Relaxed structures from a DFT study of these cases:
- an O vacancy with Mg in place of Hf beside it near the interface of amorphous HfO2 on amorphous In2O3
- an O vacancy near the interface of amorphous HfO2 on amorphous In2O3

They can include metastable forms and reference structures, such as a clean host or a free molecule. Learned potentials proposed many of the starting structures, and made any amorphous part.

A periodic cell (Hf39In52MgO157, charge +2), relaxed in HSE06:
249
Lattice="11 0 0 0 11 0 0 0 26.2338" pbc="T T T"
O 10.858 9.493 0.003
Hf 7.712 8.118 0.221
Hf 5.553 5.497 0.3
O 9.508 7.173 0.291
O 5.776 9.476 0.279
O 10.956 4.536 0.379
In 1.774 5.644 0.513
O 3.85 6.441 0.494
O 1.011 0.848 0.587
In 9.807 0.23 0.669
O 7.698 0.875 0.761
O 2.667 3.661 0.994
O 2.718 9.689 1.118
In 4.225 8.296 1.32
In 5.683 0.363 1.395
In 0.705 2.901 1.427
O 3.74 1.286 1.604
O 6.463 7.145 1.563
O 8.635 9.371 1.649
O 9.86 1.976 1.949
In 10.733 8.314 1.863
In 7.892 2.872 2.021
O 1.484 7.167 2.028
O 5.541 4.637 2.091
In 2.068 0.17 2.453
O 6.068 2.045 2.63
In 4.172 3.097 2.666
O 0.896 4.694 2.895
O 0.213 10.123 3.042
O 8.167 4.716 3.148
O 1.284 1.948 3.328
O 4.265 7.533 3.336
In 7.492 9.333 3.322
O 5.611 10.248 3.259
In 6.316 6.082 3.41
In 10.104 5.385 3.591
In 2.353 6.449 3.728
O 10.013 7.465 3.696
In 10.225 1.538 4.009
O 8.199 2.061 4.087
O 3.442 4.553 4.115
O 7.138 7.68 4.401
O 2.647 10.6 4.526
In 6.299 1.018 4.582
O 4.306 2.076 4.636
In 1.554 3.618 4.629
In 4.214 9.1 4.791
O 10.377 3.499 4.93
O 7.895 10.523 4.949
In 0.757 9.599 5.001
O 2.224 8.062 5.186
In 8.074 3.811 5.251
O 6.276 5.16 5.361
O 1.256 5.618 5.513
In 8.884 7.6 5.556
O 10.71 0.51 5.727
O 9.161 5.582 5.683
In 4.734 3.787 5.787
In 3.198 0.928 6.127
O 5.077 10.763 6.127
O 6.649 2.537 6.185
O 1.832 2.621 6.446
O 10.318 8.913 6.42
O 4.581 8.009 6.603
In 9 10.591 6.671
In 10.739 4.86 6.844
In 2.566 6.775 6.883
O 7.553 7.953 7.141
O 4.085 5.281 7.168
In 5.932 6.433 7.152
O 4.216 2.406 7.449
In 0.351 1.647 7.595
O 1.902 10.996 7.663
O 9.872 3.173 7.759
In 5.7 9.479 7.804
In 6.057 1.528 7.897
O 1.469 5.07 8.119
O 7.423 10.883 8.055
O 10.134 0.144 8.431
O 1.536 7.747 8.39
In 2.917 3.681 8.45
O 9.782 5.988 8.518
O 7.155 5.3 8.576
In 0.468 9.47 8.59
O 4.755 0.056 9.012
In 8.175 7.292 9.039
O 5.888 7.846 9.081
O 1.557 2.224 9.425
In 9.098 4.012 9.505
In 0.581 6.26 9.545
In 2.768 0.455 9.634
O 9.661 8.822 9.63
O 6.582 2.407 9.686
O 4.066 4.276 10.034
In 8.68 10.929 9.996
In 6.104 4.432 10.126
O 1.522 10.001 10.409
O 10.763 4.629 10.636
O 9.487 2.002 10.679
O 6.768 10.141 10.845
In 5.649 0.911 10.895
O 7.897 7.428 11.137
In 5.68 8.075 11.116
In 0.506 2.762 11.241
O 7.935 4.364 11.33
O 3.693 1.269 11.371
O 0.595 7.144 11.403
O 3.583 7.423 11.437
O 5.742 5.928 11.598
In 9.74 8.293 11.729
In 3.679 5.378 11.752
In 2.016 8.667 11.912
O 9.145 10.338 11.995
O 1.968 4.264 12.142
O 6.856 1.307 12.519
In 8.44 2.664 12.46
In 7.577 6.02 12.702
In 0.192 5.505 12.769
O 1.091 1.556 12.944
In 3.134 2.405 13.034
O 10.416 3.637 13.124
O 5.888 8.753 13.092
In 7.25 10.335 13.129
O 4.531 3.974 13.209
O 0.235 8.972 13.243
O 9.463 6.806 13.297
O 3.212 9.272 13.494
In 10.334 10.801 13.621
O 9.344 1.563 14.085
O 7.362 3.519 14.26
O 6.394 6.094 14.471
O 3.75 1.081 14.607
O 8.871 9.407 14.575
Hf 0.22 2.556 14.701
O 2.207 3.655 14.747
O 0.71 6.293 14.67
Hf 4.632 8.368 14.716
Hf 5.594 4.207 14.84
In 2.288 10.558 14.777
O 6.935 0.339 15.146
Hf 10.51 7.897 15.064
O 0.501 0.486 15.252
O 1.246 8.838 15.616
Hf 8.027 2.108 15.675
O 3.296 3.711 15.727
Mg 2.225 5.583 15.684
O 6.38 8.53 15.698
O 9.75 3.503 15.77
O 3.46 7.158 15.865
O 3.933 9.784 16.05
Hf 4.972 0.673 16.232
O 9.064 6.4 16.152
O 5.899 2.593 16.257
Hf 7.1 6.808 16.464
Hf 8.082 9.941 16.466
O 9.172 0.703 16.627
O 0.886 2.376 16.687
O 5.689 5.254 16.673
O 9.98 9.059 16.867
Hf 2.342 8.466 17.228
Hf 9.358 4.68 17.305
Hf 0.101 0.71 17.49
O 8.021 3.166 17.514
O 1.8 4.994 17.473
O 6.295 10.72 17.494
O 3.66 1.133 17.652
O 7.684 8.293 17.741
Hf 2.482 3.077 17.765
O 1.521 10.306 17.847
O 0.788 7.419 18.028
Hf 6.247 3.952 18.056
O 7.599 5.581 18.245
O 4.357 3.481 18.499
O 10.591 4.43 18.789
O 8.552 10.236 18.821
Hf 10.06 8.539 18.879
O 1.471 1.591 18.995
O 10.046 1.543 19.059
O 3.215 8.953 19.067
Hf 6.599 9.614 19.116
Hf 1.257 5.768 19.321
Hf 2.941 0.063 19.37
O 5.822 7.796 19.382
O 3.189 6.18 19.628
O 2.102 3.812 19.701
O 9.019 7.191 19.886
O 4.955 10.607 19.937
O 6.116 4.422 20.093
Hf 0.187 2.903 20.172
Hf 7.127 6.376 20.243
O 10.577 9.914 20.241
Hf 8.931 0.534 20.432
Hf 4.092 3.641 20.521
O 0.44 7.439 20.519
Hf 4.021 7.652 20.492
O 7.2 1.758 20.595
O 3.714 1.656 20.723
O 7.206 10.207 21.039
O 0.267 4.877 21.177
O 1.979 10.684 21.213
O 8.423 5.091 21.277
O 9.563 2.431 21.371
Hf 5.617 0.733 21.521
O 5.458 6.629 21.505
Hf 0.86 9.052 21.733
Hf 9.901 6.491 21.824
Hf 7.44 3.449 21.851
O 1.081 2.415 21.992
O 3.197 4.654 21.984
O 7.788 7.535 22.01
O 2.763 8.039 22.017
O 5.365 2.815 22.145
O 9.324 0.069 22.372
O 10.006 8.477 22.616
O 4.257 10.93 22.745
Hf 2.47 1.035 22.823
Hf 8.031 9.519 22.887
Hf 1.318 4.411 22.998
O 0.701 6.458 23.11
O 6.444 4.762 23.184
Hf 10.222 1.728 23.305
Hf 6.431 6.79 23.379
O 6.785 0.285 23.523
O 8.209 2.753 23.539
Hf 4.431 4.354 23.618
O 6.132 8.818 23.622
O 0.821 0.551 23.83
O 2.986 2.787 23.816
O 1.137 9.006 23.821
O 9.294 6.221 23.901
O 10.766 3.599 23.984
O 4.53 6.397 23.971
Hf 2.593 7.283 23.999
O 2.473 5.195 24.491
Hf 5.01 10.287 24.547
Hf 10.452 7.849 24.678
O 8.562 8.961 24.781
O 3.132 0.422 24.878
O 3.488 8.899 24.924
O 9.35 1.073 25.038
Hf 7.424 1.724 25.112
In 9.4 4.657 25.277
O 6.893 6.54 25.384
O 4.958 3.863 25.516
Hf 1.745 10.105 25.54
O 5.471 1.111 25.585
O 1.233 7.305 25.575
In 3.521 2.235 25.881
O 7.843 3.568 26.19

A periodic cell (Hf39In52MgO157, charge +2), relaxed in HSE06:
249
Lattice="11 0 0 0 11 0 0 0 26.2338" pbc="T T T"
O 10.881 9.509 0.011
Hf 7.724 8.14 0.217
Hf 5.53 5.533 0.276
O 9.52 7.201 0.31
O 5.801 9.505 0.276
O 10.965 4.535 0.366
In 1.771 5.652 0.513
O 3.831 6.471 0.509
O 1.026 0.859 0.59
In 9.822 0.243 0.655
O 7.715 0.886 0.75
O 2.672 3.672 0.998
O 2.734 9.69 1.134
In 4.263 8.319 1.33
In 5.695 0.387 1.381
In 0.71 2.907 1.427
O 3.745 1.297 1.598
O 6.431 7.198 1.568
O 8.639 9.381 1.662
O 9.866 1.983 1.949
In 10.718 8.325 1.874
In 7.9 2.882 2.005
O 1.446 7.155 2.044
O 5.529 4.662 2.069
In 2.072 0.175 2.456
O 6.069 2.067 2.623
In 4.17 3.114 2.656
O 0.873 4.678 2.903
O 0.209 10.127 3.051
O 8.158 4.724 3.154
O 5.598 10.254 3.244
O 1.277 1.943 3.338
O 4.253 7.528 3.347
In 7.473 9.325 3.317
In 6.279 6.097 3.402
In 10.096 5.392 3.608
In 2.339 6.446 3.728
O 9.996 7.471 3.723
In 10.216 1.534 4.005
O 8.191 2.056 4.08
O 3.425 4.556 4.12
O 7.114 7.68 4.411
O 2.633 10.588 4.53
In 6.284 1.018 4.565
O 4.286 2.074 4.631
In 1.539 3.61 4.634
In 4.194 9.095 4.792
O 7.869 10.516 4.949
O 10.357 3.494 4.952
In 0.738 9.586 5.006
In 8.041 3.814 5.23
O 2.201 8.05 5.195
O 6.238 5.157 5.348
O 1.222 5.605 5.516
In 8.855 7.594 5.568
O 10.684 0.498 5.726
O 9.131 5.574 5.72
In 4.704 3.78 5.794
In 3.179 0.917 6.122
O 5.063 10.762 6.122
O 6.622 2.537 6.172
O 1.809 2.6 6.449
O 10.295 8.903 6.437
O 4.556 7.996 6.596
In 8.975 10.585 6.667
In 10.707 4.817 6.854
In 2.53 6.749 6.884
In 5.895 6.421 7.134
O 4.05 5.258 7.199
O 7.523 7.94 7.161
O 4.185 2.404 7.459
In 0.331 1.608 7.583
O 1.872 10.949 7.646
O 9.864 3.14 7.799
In 5.688 9.457 7.79
In 6.025 1.506 7.866
O 7.397 10.877 8.044
O 1.435 5.043 8.113
O 10.111 0.115 8.44
O 1.487 7.707 8.391
In 2.872 3.649 8.477
O 7.059 5.294 8.565
O 9.729 5.923 8.604
In 0.41 9.423 8.593
O 4.724 0.018 8.98
In 8.11 7.248 9.064
O 5.826 7.835 9.085
O 1.532 2.149 9.43
In 9.096 3.995 9.545
In 2.733 0.362 9.616
In 0.567 6.224 9.562
O 9.593 8.796 9.642
O 6.483 2.405 9.667
In 8.643 10.873 9.992
In 6.011 4.41 10.102
O 3.919 4.228 10.161
O 1.486 9.92 10.417
O 10.896 4.511 10.63
O 9.362 1.951 10.665
In 5.631 0.861 10.847
O 6.757 10.114 10.819
In 5.634 8.059 11.108
In 0.355 2.57 11.187
O 7.822 7.375 11.155
O 7.883 4.364 11.297
O 3.675 1.14 11.352
O 0.469 7.09 11.423
O 3.499 7.337 11.436
O 5.692 5.896 11.584
In 9.638 8.269 11.752
In 3.697 5.346 11.9
In 1.948 8.592 11.959
O 9.101 10.317 12.022
O 6.747 1.288 12.529
In 8.299 2.67 12.48
O 1.828 4.422 12.651
O 1.127 1.55 12.829
In 10.924 5.52 12.822
In 7.416 5.979 12.781
O 10.264 3.59 13.015
In 3.228 2.175 13.068
O 5.882 8.738 13.062
O 4.489 3.842 13.191
In 7.213 10.335 13.157
O 9.289 6.789 13.34
O 0.184 8.905 13.257
O 3.212 9.141 13.52
In 10.281 10.728 13.68
O 9.326 1.54 14.034
O 1.861 3.872 14.001
O 7.314 3.586 14.29
O 6.03 6.183 14.468
O 3.761 0.984 14.647
Hf 0.185 2.549 14.559
O 8.873 9.375 14.606
O 0.625 6.258 14.693
Hf 4.704 8.224 14.717
In 2.321 10.433 14.828
Hf 5.404 4.183 14.988
O 6.987 0.321 15.144
Hf 10.487 7.873 15.122
O 0.552 0.478 15.163
Mg 2.26 5.492 15.593
Hf 8.046 2.134 15.662
O 9.792 3.489 15.736
O 6.436 8.534 15.683
O 1.238 8.792 15.65
O 3.616 3.915 15.899
O 3.444 7.118 15.895
O 9.044 6.38 16.13
O 3.982 9.7 16.068
Hf 5.033 0.604 16.256
O 5.98 2.531 16.301
O 1.093 2.44 16.466
Hf 7.125 6.827 16.521
Hf 8.13 9.953 16.504
O 9.252 0.707 16.591
O 5.847 5.235 16.76
O 9.957 8.964 16.887
Hf 2.391 8.419 17.235
Hf 9.415 4.676 17.289
Hf 0.232 0.827 17.407
O 1.782 5.047 17.428
O 8.116 3.144 17.523
O 6.359 10.712 17.513
O 3.743 1.095 17.645
Hf 2.651 3.219 17.6
O 7.652 8.288 17.778
O 1.517 10.327 17.813
Hf 6.36 3.913 18.126
O 0.807 7.44 18.063
O 7.714 5.563 18.311
O 4.476 3.417 18.553
O 10.638 4.421 18.776
O 8.597 10.235 18.814
O 1.553 1.665 18.884
Hf 10.14 8.566 18.923
O 10.141 1.53 19.022
O 3.233 8.989 19.063
Hf 6.637 9.618 19.146
Hf 2.975 0.096 19.336
Hf 1.293 5.783 19.315
O 5.847 7.807 19.417
O 2.187 3.858 19.648
O 3.214 6.252 19.583
O 9.065 7.237 19.912
O 4.989 10.62 19.942
Hf 0.282 2.909 20.122
O 6.171 4.447 20.14
Hf 7.173 6.397 20.266
O 10.6 9.948 20.296
Hf 9.002 0.549 20.411
Hf 4.118 3.623 20.525
O 0.484 7.48 20.54
Hf 4.047 7.687 20.501
O 7.241 1.777 20.576
O 3.73 1.652 20.751
O 7.249 10.225 21.046
O 0.326 4.902 21.151
O 2.009 10.704 21.197
O 9.636 2.432 21.33
O 8.475 5.114 21.299
Hf 5.664 0.741 21.525
O 5.48 6.655 21.532
Hf 7.476 3.468 21.837
Hf 9.948 6.515 21.831
Hf 0.899 9.084 21.762
O 1.147 2.444 21.963
O 3.244 4.688 21.98
O 7.822 7.554 22.023
O 2.8 8.059 22.044
O 5.407 2.813 22.153
O 9.34 0.096 22.373
O 10.037 8.5 22.641
O 4.294 10.931 22.742
Hf 2.515 1.048 22.799
Hf 8.069 9.538 22.89
Hf 1.359 4.428 22.976
O 0.732 6.47 23.112
O 6.48 4.772 23.187
Hf 10.262 1.743 23.278
Hf 6.465 6.803 23.387
O 6.813 0.299 23.518
O 8.253 2.767 23.522
Hf 4.467 4.363 23.612
O 6.168 8.83 23.639
O 0.852 0.56 23.791
O 3.026 2.799 23.807
O 1.17 9.015 23.844
O 9.321 6.243 23.914
O 10.803 3.615 23.957
O 4.576 6.398 24.029
Hf 2.624 7.289 24.016
O 2.499 5.203 24.488
Hf 5.035 10.301 24.545
Hf 10.473 7.867 24.694
O 8.587 8.989 24.796
O 3.152 0.432 24.876
O 3.518 8.91 24.941
O 9.385 1.093 25.026
Hf 7.456 1.734 25.093
In 9.422 4.645 25.246
O 6.923 6.548 25.402
O 4.971 3.877 25.521
Hf 1.775 10.114 25.549
O 5.493 1.133 25.574
O 1.251 7.312 25.582
In 3.535 2.25 25.872
O 7.874 3.564 26.176

A periodic cell (Hf39In52MgO157, charge +1, net moment 1 μB), relaxed in HSE06:
249
Lattice="11 0 0 0 11 0 0 0 26.2338" pbc="T T T"
O 10.868 9.487 0.003
Hf 7.723 8.107 0.219
Hf 5.564 5.487 0.298
O 9.518 7.171 0.298
O 5.779 9.467 0.291
O 10.961 4.527 0.373
In 1.783 5.634 0.5
O 3.862 6.431 0.495
O 1.013 0.844 0.588
In 9.814 0.221 0.668
O 7.703 0.867 0.762
O 2.672 3.653 0.991
O 2.72 9.683 1.115
In 4.222 8.287 1.321
In 5.686 0.356 1.398
In 0.708 2.895 1.426
O 3.741 1.279 1.604
O 6.476 7.129 1.564
O 8.633 9.366 1.652
In 10.739 8.302 1.86
O 9.86 1.968 1.952
In 7.891 2.86 2.023
O 1.492 7.155 2.023
O 5.543 4.625 2.09
In 2.067 0.162 2.451
O 6.068 2.034 2.636
In 4.172 3.088 2.669
O 0.896 4.682 2.89
O 0.215 10.11 3.039
O 8.166 4.701 3.146
O 1.285 1.94 3.326
O 4.259 7.535 3.337
In 7.485 9.325 3.322
O 5.604 10.244 3.267
In 6.336 6.06 3.409
In 10.102 5.37 3.589
In 2.353 6.444 3.729
O 10.012 7.451 3.689
In 10.222 1.532 4.01
O 8.193 2.051 4.096
O 3.441 4.547 4.113
O 7.138 7.669 4.397
O 2.638 10.598 4.533
In 6.289 1.011 4.597
O 4.299 2.072 4.643
In 1.552 3.611 4.627
In 4.204 9.098 4.798
O 10.376 3.49 4.918
In 0.748 9.595 5.005
O 7.878 10.514 4.954
O 2.216 8.058 5.188
In 8.077 3.791 5.271
O 6.281 5.148 5.365
O 1.253 5.612 5.507
In 8.881 7.585 5.557
O 10.693 0.498 5.725
O 9.161 5.568 5.669
In 4.729 3.785 5.793
In 3.181 0.924 6.144
O 5.055 10.762 6.143
O 6.641 2.524 6.202
O 1.812 2.611 6.441
O 10.303 8.905 6.409
O 4.57 8.015 6.613
In 8.98 10.574 6.679
In 10.737 4.864 6.846
In 2.556 6.775 6.892
O 7.549 7.937 7.138
O 4.083 5.289 7.158
In 5.928 6.437 7.161
O 4.197 2.415 7.45
In 0.326 1.643 7.593
O 9.839 3.174 7.727
O 1.882 10.998 7.682
In 5.66 9.487 7.836
In 6.028 1.53 7.925
O 1.466 5.076 8.114
O 7.392 10.879 8.056
O 10.108 0.137 8.427
O 1.52 7.745 8.394
In 2.9 3.679 8.469
O 9.783 6.01 8.48
O 7.162 5.283 8.583
In 0.459 9.472 8.614
O 4.71 0.068 9.039
In 8.177 7.295 9.042
O 5.885 7.841 9.083
O 1.519 2.232 9.411
In 9.047 4.013 9.478
In 0.563 6.251 9.554
O 9.653 8.817 9.632
In 2.73 0.478 9.685
O 6.527 2.407 9.713
O 4.062 4.327 10.011
In 8.639 10.945 10.002
In 6.091 4.447 10.147
O 1.504 9.998 10.432
O 9.419 1.998 10.642
O 10.705 4.621 10.589
O 6.727 10.155 10.843
In 5.587 0.924 10.948
O 7.888 7.423 11.137
In 5.69 8.096 11.13
In 0.442 2.765 11.225
O 7.903 4.375 11.329
O 3.634 1.341 11.417
O 0.585 7.13 11.412
O 3.583 7.449 11.406
O 5.73 5.949 11.613
In 3.661 5.407 11.743
In 9.73 8.282 11.737
In 2.01 8.657 11.939
O 1.932 4.289 12.019
O 9.135 10.328 11.978
O 6.831 1.304 12.531
In 8.4 2.679 12.463
In 7.554 6.02 12.731
In 0.191 5.478 12.796
O 0.974 1.479 12.876
In 3.025 2.498 13.114
O 10.352 3.621 13.067
O 5.919 8.761 13.114
O 4.462 4.05 13.246
O 0.232 8.991 13.231
In 7.283 10.351 13.162
O 9.447 6.803 13.302
O 3.23 9.26 13.508
In 10.416 10.885 13.511
O 9.272 1.537 14.062
O 7.319 3.553 14.258
O 6.345 6.151 14.498
O 3.736 1.123 14.626
O 1.87 3.647 14.597
O 0.731 6.348 14.635
O 8.891 9.427 14.576
Hf 0.189 2.573 14.708
Hf 4.665 8.345 14.732
In 2.316 10.561 14.797
Hf 5.539 4.248 14.888
Hf 10.526 7.939 15.047
O 6.928 0.34 15.152
O 0.52 0.492 15.245
Mg 2.241 5.468 15.594
O 1.266 8.843 15.609
Hf 8.019 2.14 15.662
O 9.718 3.543 15.738
O 6.399 8.543 15.753
O 3.615 3.896 15.922
O 3.461 7.144 15.855
O 3.964 9.781 16.043
Hf 4.992 0.679 16.222
O 9.098 6.429 16.166
O 5.952 2.585 16.288
Hf 7.138 6.827 16.489
Hf 8.109 9.976 16.457
O 9.17 0.741 16.626
O 0.844 2.382 16.735
O 5.759 5.277 16.723
O 10.028 9.156 16.872
Hf 2.348 8.424 17.211
Hf 9.386 4.689 17.308
O 1.767 5.009 17.437
Hf 0.11 0.681 17.475
O 8.062 3.175 17.535
O 6.306 10.717 17.5
O 3.682 1.135 17.642
Hf 2.516 3.117 17.684
O 7.787 8.305 17.765
O 1.567 10.301 17.821
O 0.763 7.428 18.032
Hf 6.283 3.94 18.073
O 7.65 5.584 18.273
O 4.394 3.453 18.524
O 10.597 4.424 18.809
O 8.552 10.27 18.831
Hf 10.028 8.545 18.851
O 1.5 1.571 18.997
O 3.233 8.941 19.046
O 10.072 1.522 19.067
Hf 6.614 9.618 19.113
Hf 2.949 0.061 19.333
Hf 1.259 5.764 19.304
O 5.85 7.784 19.353
O 3.193 6.185 19.603
O 2.125 3.81 19.656
O 9.037 7.187 19.911
O 4.967 10.599 19.937
Hf 0.225 2.881 20.146
O 6.14 4.417 20.113
Hf 7.148 6.372 20.245
O 10.58 9.893 20.23
Hf 8.948 0.537 20.436
Hf 4.098 3.617 20.513
O 0.464 7.416 20.533
Hf 4.032 7.653 20.466
O 7.213 1.753 20.602
O 3.723 1.64 20.743
O 7.211 10.199 21.05
O 0.295 4.864 21.179
O 1.992 10.669 21.206
O 8.442 5.085 21.29
O 9.588 2.423 21.37
Hf 5.626 0.723 21.517
O 5.471 6.643 21.497
Hf 0.87 9.04 21.716
Hf 7.452 3.446 21.849
Hf 9.926 6.479 21.817
O 1.103 2.405 21.985
O 3.209 4.649 21.977
O 7.799 7.532 22.022
O 2.783 8.029 22.007
O 5.381 2.804 22.153
O 9.34 0.058 22.378
O 10.02 8.466 22.618
O 4.276 10.915 22.75
Hf 2.486 1.019 22.805
Hf 8.047 9.508 22.886
Hf 1.334 4.398 22.987
O 0.717 6.447 23.116
O 6.453 4.76 23.182
Hf 10.241 1.72 23.298
Hf 6.433 6.788 23.372
O 6.802 0.278 23.538
O 8.224 2.755 23.544
Hf 4.442 4.343 23.609
O 6.147 8.813 23.638
O 0.837 0.543 23.826
O 3.001 2.775 23.81
O 1.151 8.997 23.813
O 9.314 6.21 23.909
O 10.786 3.585 23.983
O 4.535 6.39 23.964
Hf 2.603 7.274 23.985
O 2.484 5.185 24.49
Hf 5.021 10.28 24.552
Hf 10.465 7.836 24.673
O 8.579 8.954 24.785
O 3.142 0.412 24.878
O 3.497 8.89 24.923
O 9.364 1.07 25.039
Hf 7.435 1.711 25.106
In 9.407 4.632 25.263
O 6.899 6.534 25.381
O 4.966 3.857 25.512
Hf 1.753 10.094 25.528
O 5.478 1.106 25.59
O 1.247 7.303 25.574
In 3.527 2.228 25.875
O 7.847 3.561 26.193

A periodic cell (Hf39In52MgO157), relaxed in HSE06:
249
Lattice="11 0 0 0 11 0 0 0 26.2338" pbc="T T T"
O 10.884 9.495 0.029
Hf 7.725 8.114 0.25
Hf 5.552 5.516 0.341
O 9.525 7.179 0.315
O 5.79 9.463 0.304
O 10.992 4.526 0.392
O 3.852 6.456 0.534
In 9.839 0.23 0.645
O 1.047 0.856 0.576
In 1.78 5.667 0.585
O 7.743 0.839 0.742
O 2.713 3.666 0.996
O 2.737 9.707 1.112
In 5.73 0.353 1.403
In 0.757 2.897 1.425
In 4.229 8.31 1.375
O 3.783 1.285 1.61
O 6.49 7.137 1.625
O 8.634 9.329 1.711
O 9.898 1.96 1.926
In 10.715 8.324 1.912
In 7.943 2.863 2.033
O 5.574 4.62 2.114
O 1.485 7.22 2.067
In 2.101 0.168 2.456
O 6.118 2.032 2.628
In 4.199 3.087 2.692
O 0.991 4.74 2.892
O 8.3 4.736 2.951
O 0.21 10.164 3.068
O 1.347 1.959 3.306
O 5.628 10.239 3.273
In 6.592 5.918 3.42
O 4.174 7.616 3.363
In 7.462 9.241 3.373
In 10.156 5.338 3.617
In 2.346 6.474 3.784
O 10.068 7.443 3.765
In 10.273 1.481 3.957
O 8.242 2.062 4.119
O 3.479 4.537 4.154
O 7.199 7.579 4.458
O 2.642 10.601 4.532
In 6.328 1.003 4.578
O 4.345 2.046 4.649
In 1.58 3.626 4.651
O 10.443 3.447 4.813
In 4.183 9.101 4.843
In 0.757 9.599 5.033
O 7.872 10.489 4.962
O 2.202 8.068 5.284
O 6.407 5.038 5.394
In 8.29 3.59 5.568
O 1.273 5.602 5.557
In 8.961 7.521 5.646
O 10.685 0.483 5.705
O 9.207 5.494 5.652
In 4.784 3.769 5.795
In 3.183 0.91 6.15
O 6.671 2.419 6.235
O 5.048 10.74 6.189
O 1.805 2.582 6.447
O 10.333 8.916 6.461
O 4.601 7.983 6.614
In 8.969 10.554 6.682
In 10.748 4.944 6.976
In 2.578 6.765 6.984
In 5.989 6.405 7.097
O 4.15 5.272 7.181
O 7.569 7.888 7.165
O 4.201 2.402 7.437
O 9.615 3.134 7.45
In 0.311 1.595 7.54
O 1.876 10.956 7.661
In 5.979 1.424 7.898
In 5.658 9.418 7.866
O 1.522 5.046 8.138
O 7.37 10.805 8.065
O 10.017 6.417 8.284
O 10.1 0.125 8.406
In 2.903 3.619 8.482
O 7.252 5.211 8.574
O 1.622 7.7 8.556
In 0.397 9.342 8.619
O 4.672 0.057 9.058
In 8.245 7.209 9.061
O 5.88 7.761 9.088
O 1.468 2.199 9.37
In 8.682 3.53 9.361
O 6.611 2.454 9.6
In 2.654 0.434 9.685
In 0.599 6.078 9.693
O 9.559 8.877 9.682
O 10.408 4.364 10.044
In 8.604 10.84 10
O 4.053 4.212 10.063
In 6.041 4.541 10.135
O 1.414 9.987 10.446
O 9.266 1.853 10.639
O 6.665 10.151 10.834
In 5.56 0.941 10.909
In 0.316 2.859 11.126
O 7.843 7.35 11.143
In 5.655 8.098 11.12
O 3.521 7.463 11.339
O 3.599 1.343 11.397
O 7.756 4.339 11.364
O 0.397 7.144 11.444
O 1.612 4.737 11.514
O 5.642 5.974 11.635
In 3.574 5.416 11.714
In 9.623 8.264 11.802
In 1.934 8.618 11.924
O 9.047 10.305 12.033
O 6.712 1.319 12.547
In 8.286 2.688 12.474
O 0.916 1.56 12.752
In 7.458 5.968 12.786
O 10.22 3.686 12.897
In 0.169 5.519 12.956
In 2.993 2.409 13.149
O 5.902 8.773 13.098
O 4.293 4.067 13.234
In 7.224 10.375 13.19
O 0.2 9.006 13.261
O 9.343 6.795 13.383
O 3.203 9.156 13.51
In 10.39 10.911 13.481
O 9.244 1.587 14.026
O 1.625 3.842 14.184
O 7.23 3.628 14.291
O 6.09 6.241 14.505
O 3.707 1.087 14.622
Hf 0.146 2.632 14.598
O 8.883 9.466 14.606
O 0.69 6.404 14.738
Hf 4.698 8.258 14.715
In 2.317 10.489 14.785
Hf 5.362 4.266 14.964
Hf 10.479 7.999 15.096
O 6.936 0.372 15.156
O 0.55 0.539 15.151
Mg 2.237 5.413 15.554
Hf 7.998 2.194 15.651
O 9.713 3.597 15.692
O 6.414 8.579 15.737
O 1.242 8.871 15.65
O 3.621 3.902 15.95
O 3.437 7.13 15.884
O 3.974 9.75 16.034
Hf 4.995 0.654 16.226
O 9.056 6.453 16.172
O 5.952 2.577 16.316
Hf 7.121 6.866 16.519
Hf 8.12 10.019 16.48
O 9.206 0.782 16.595
O 0.955 2.452 16.597
O 5.812 5.287 16.762
O 9.994 9.117 16.887
Hf 2.366 8.419 17.207
Hf 9.395 4.723 17.298
Hf 0.177 0.79 17.415
O 1.768 5.059 17.43
O 8.093 3.193 17.527
O 6.317 10.741 17.511
O 3.711 1.116 17.643
Hf 2.614 3.208 17.599
O 7.737 8.332 17.781
O 1.532 10.333 17.827
Hf 6.317 3.942 18.098
O 0.767 7.46 18.059
O 7.684 5.597 18.309
O 4.45 3.414 18.569
O 10.613 4.44 18.792
O 8.568 10.293 18.821
O 1.527 1.627 18.943
Hf 10.074 8.578 18.889
O 10.112 1.538 19.037
O 3.234 8.98 19.039
Hf 6.626 9.637 19.126
Hf 2.948 0.09 19.321
Hf 1.276 5.789 19.305
O 5.851 7.808 19.374
O 2.165 3.856 19.648
O 3.198 6.252 19.595
O 9.045 7.236 19.927
O 4.974 10.612 19.954
Hf 0.269 2.906 20.117
O 6.156 4.447 20.139
Hf 7.157 6.398 20.266
O 10.575 9.929 20.28
Hf 8.987 0.555 20.424
Hf 4.106 3.611 20.53
O 0.467 7.462 20.55
Hf 4.039 7.702 20.48
O 7.232 1.768 20.597
O 3.717 1.643 20.775
O 7.236 10.21 21.055
O 0.314 4.895 21.167
O 1.997 10.689 21.205
O 9.63 2.432 21.343
O 8.464 5.108 21.297
Hf 5.654 0.729 21.532
O 5.478 6.687 21.519
Hf 7.46 3.467 21.841
Hf 9.938 6.506 21.83
Hf 0.881 9.071 21.751
O 1.135 2.438 21.975
O 3.233 4.677 21.983
O 7.818 7.543 22.046
O 2.787 8.057 22.03
O 5.401 2.807 22.161
O 9.344 0.085 22.382
O 10.028 8.489 22.649
Hf 2.518 1.043 22.796
O 4.293 10.917 22.755
Hf 8.066 9.528 22.9
Hf 1.351 4.423 22.981
O 0.727 6.464 23.118
O 6.463 4.78 23.178
Hf 10.266 1.743 23.276
Hf 6.444 6.805 23.395
O 6.813 0.289 23.529
O 8.242 2.753 23.518
Hf 4.451 4.369 23.625
O 6.163 8.83 23.649
O 0.859 0.555 23.8
O 3.034 2.788 23.815
O 1.154 9.004 23.847
O 9.326 6.224 23.931
O 10.802 3.607 23.978
O 4.548 6.415 23.99
Hf 2.607 7.282 24.008
O 2.504 5.196 24.483
Hf 5.032 10.289 24.56
Hf 10.469 7.849 24.706
O 8.58 8.971 24.813
O 3.164 0.434 24.881
O 3.504 8.909 24.929
O 9.398 1.085 25.02
Hf 7.468 1.72 25.099
In 9.439 4.644 25.283
O 6.892 6.547 25.416
O 4.993 3.887 25.528
Hf 1.771 10.123 25.537
O 5.509 1.113 25.596
O 1.248 7.284 25.59
In 3.569 2.243 25.884
O 7.894 3.532 26.175
